Relaxed crystal structures

Y2Ir3Ge5 (Ibam), relaxed in r2SCAN:
{"group": "Ibam", "cell": {"a": 10.2, "b": 11.712, "c": 6.007}, "sites": [["Y", "8j", 0.2252, 0.3662, 0], ["Ir", "4a", 0, 0, 0.25], ["Ir", "8j", 0.1116, 0.642, 0], ["Ge", "4b", 0.5, 0, 0.25], ["Ge", "8g", 0, 0.2239, 0.25], ["Ge", "8j", 0.1612, 0.0986, 0]]}

Y3Pt4Ge6 (P21/m), relaxed in r2SCAN:
{"group": "P2_1/m", "cell": {"a": 8.725, "b": 4.323, "c": 13.298, "beta": 99.53}, "sites": [["Y", "2e", 0.066, 0.25, 0.3136], ["Y", "2e", 0.5895, 0.25, 0.3114], ["Y", "2e", 0.7657, 0.25, 0.0621], ["Pt", "2e", 0.1508, 0.25, 0.5901], ["Pt", "2e", 0.4684, 0.25, 0.8753], ["Pt", "2e", 0.6459, 0.25, 0.5987], ["Pt", "2e", 0.9681, 0.25, 0.8747], ["Ge", "2e", 0.1188, 0.25, 0.0655], ["Ge", "2e", 0.1939, 0.25, 0.7772], ["Ge", "2e", 0.3767, 0.25, 0.4988], ["Ge", "2e", 0.4139, 0.25, 0.0658], ["Ge", "2e", 0.6948, 0.25, 0.782], ["Ge", "2e", 0.8736, 0.25, 0.5059]]}

Y2Ru3Ge5 (Ibam), relaxed in r2SCAN:
{"group": "Ibam", "cell": {"a": 9.82, "b": 12.41, "c": 5.753}, "sites": [["Y", "8j", 0.2311, 0.3613, 0], ["Ru", "4a", 0, 0, 0.25], ["Ru", "8j", 0.0923, 0.6469, 0], ["Ge", "4b", 0.5, 0, 0.25], ["Ge", "8g", 0, 0.208, 0.25], ["Ge", "8j", 0.1741, 0.0889, 0]]}

YPdGe (Imm2), relaxed in r2SCAN:
{"group": "Imm2", "cell": {"a": 4.379, "b": 21.073, "c": 7.587}, "sites": [["Y", "2a", 0, 0, 0], ["Y", "2b", 0, 0.5, 0.0838], ["Y", "4d", 0, 0.1665, 0.0839], ["Y", "4d", 0, 0.3327, 0.0083], ["Pd", "4d", 0, 0.0719, 0.3725], ["Pd", "4d", 0, 0.233, 0.7164], ["Pd", "4d", 0, 0.396, 0.3768], ["Ge", "4d", 0, 0.0944, 0.7044], ["Ge", "4d", 0, 0.2647, 0.3872], ["Ge", "4d", 0, 0.4356, 0.7038]]}

V3GeN (Cmcm), relaxed in r2SCAN:
{"group": "Cmcm", "cell": {"a": 3.031, "b": 10.037, "c": 7.709}, "sites": [["V", "4c", 0, 0.0359, 0.25], ["V", "8f", 0, 0.3734, 0.0459], ["Ge", "4c", 0, 0.7421, 0.25], ["N", "4a", 0, 0, 0]]}

YRh4Ge2 (Pnma), relaxed in r2SCAN:
{"group": "Pnma", "cell": {"a": 11.398, "b": 4.182, "c": 9.128}, "sites": [["Y", "4c", 0.1741, 0.25, 0.1503], ["Rh", "4c", 0.0021, 0.25, 0.8847], ["Rh", "4c", 0.1543, 0.25, 0.4963], ["Rh", "4c", 0.2308, 0.25, 0.8129], ["Rh", "4c", 0.4388, 0.25, 0.1719], ["Ge", "4c", 0.3617, 0.25, 0.4147], ["Ge", "4c", 0.4414, 0.25, 0.8818]]}
